Relaxed structures: Fm-3m CaO(100) on I41/a ZrGeO4(001)

2 cells of CaO(100) on 1 of ZrGeO4(001), with [010] along [100]; the film is strained by +1.6% and +1.6% in the plane and −0.5% along its normal. The learned potential PET-MAD placed the film on the substrate, for up to three pairs of terminations. DFT then relaxed up to 6 Å on each side of the interface, with the rest of the substrate held and the rest of the film rigid, and the same atoms of each slab alone.

The interface (16 Ca, 7 Ge, 44 O and 7 Zr atoms), relaxed in r2SCAN+rVV10:
74
Lattice="4.8685 0 0 0 4.8685 0 0 0 50.4" pbc="T T F"
O 1.043 1.234 7.155
O 3.822 3.633 7.155
Ge 0 4.867 7.89
Zr 2.433 2.433 8.117
O 3.622 0.885 8.827
O 1.246 3.982 8.827
O 1.318 1.591 9.857
O 3.55 3.276 9.857
Ge 0 2.434 10.681
Zr 2.434 4.867 10.672
O 4.026 1.128 11.533
O 0.843 3.741 11.532
O 1.594 1.137 12.455
O 3.275 3.732 12.455
Zr 0 0 13.323
Ge 2.434 2.434 13.323
O 3.732 1.594 14.19
O 1.137 3.275 14.19
O 1.137 0.84 15.093
O 3.732 4.028 15.093
Ge 2.434 0 15.961
Zr 0 2.434 15.961
O 3.275 1.297 16.829
O 1.594 3.571 16.829
O 0.84 1.297 17.731
O 4.028 3.571 17.731
Ge 0 0 18.599
Zr 2.434 2.434 18.599
O 3.571 0.84 19.467
O 1.297 4.028 19.467
O 1.311 1.593 20.396
O 3.574 3.283 20.378
Ge 0.003 2.439 21.238
Zr 2.442 4.868 21.246
O 4.009 1.145 22.073
O 0.878 3.704 22.109
O 3.336 3.764 23.031
O 1.551 1.123 23.132
Ge 2.453 2.457 23.86
Zr 4.853 4.851 23.933
O 3.77 1.611 24.632
O 1.323 3.459 24.734
O 4.666 4.708 26.251
Ca 4.769 2.294 26.593
Ca 2.298 4.699 26.613
O 2.245 2.146 26.876
Ca 2.293 2.249 29.044
O 4.718 2.267 29.025
O 2.287 4.668 29.009
Ca 4.721 4.698 29.037
O 2.288 2.254 31.398
Ca 4.722 2.254 31.398
Ca 2.288 4.689 31.398
O 4.722 4.689 31.398
Ca 2.288 2.254 33.782
O 4.722 2.254 33.782
O 2.288 4.689 33.782
Ca 4.722 4.689 33.782
O 2.288 2.254 36.166
Ca 4.722 2.254 36.166
Ca 2.288 4.689 36.166
O 4.722 4.689 36.166
Ca 2.288 2.254 38.551
O 4.722 2.254 38.551
O 2.288 4.689 38.551
Ca 4.722 4.689 38.551
O 2.286 2.253 40.919
Ca 4.724 2.254 40.926
Ca 2.29 4.689 40.926
O 4.72 4.687 40.919
O 4.721 2.251 43.243
O 2.287 4.685 43.243
Ca 2.289 2.252 43.269
Ca 4.723 4.687 43.269

The strained slab of Fm-3m CaO(100) alone (16 Ca and 16 O atoms), relaxed in r2SCAN+rVV10:
32
Lattice="4.8685 0 0 0 4.8685 0 0 0 30.24" pbc="T T F"
Ca 4.744 2.277 6.835
Ca 2.31 4.712 6.835
O 2.309 2.277 6.853
O 4.743 4.711 6.853
Ca 2.309 2.277 9.173
O 4.744 2.277 9.164
O 2.309 4.712 9.164
Ca 4.744 4.712 9.173
O 2.309 2.278 11.544
Ca 4.744 2.278 11.544
Ca 2.309 4.712 11.544
O 4.744 4.712 11.544
Ca 2.309 2.278 13.928
O 4.744 2.278 13.928
O 2.309 4.712 13.928
Ca 4.744 4.712 13.928
O 2.309 2.278 16.313
Ca 4.744 2.278 16.313
Ca 2.309 4.712 16.313
O 4.744 4.712 16.313
Ca 2.309 2.278 18.697
O 4.744 2.278 18.697
O 2.309 4.712 18.697
Ca 4.744 4.712 18.697
O 2.308 2.277 21.065
Ca 4.745 2.278 21.073
Ca 2.311 4.713 21.073
O 4.742 4.711 21.065
Ca 2.31 2.276 23.415
O 4.743 2.275 23.39
O 2.309 4.709 23.39
Ca 4.745 4.71 23.415
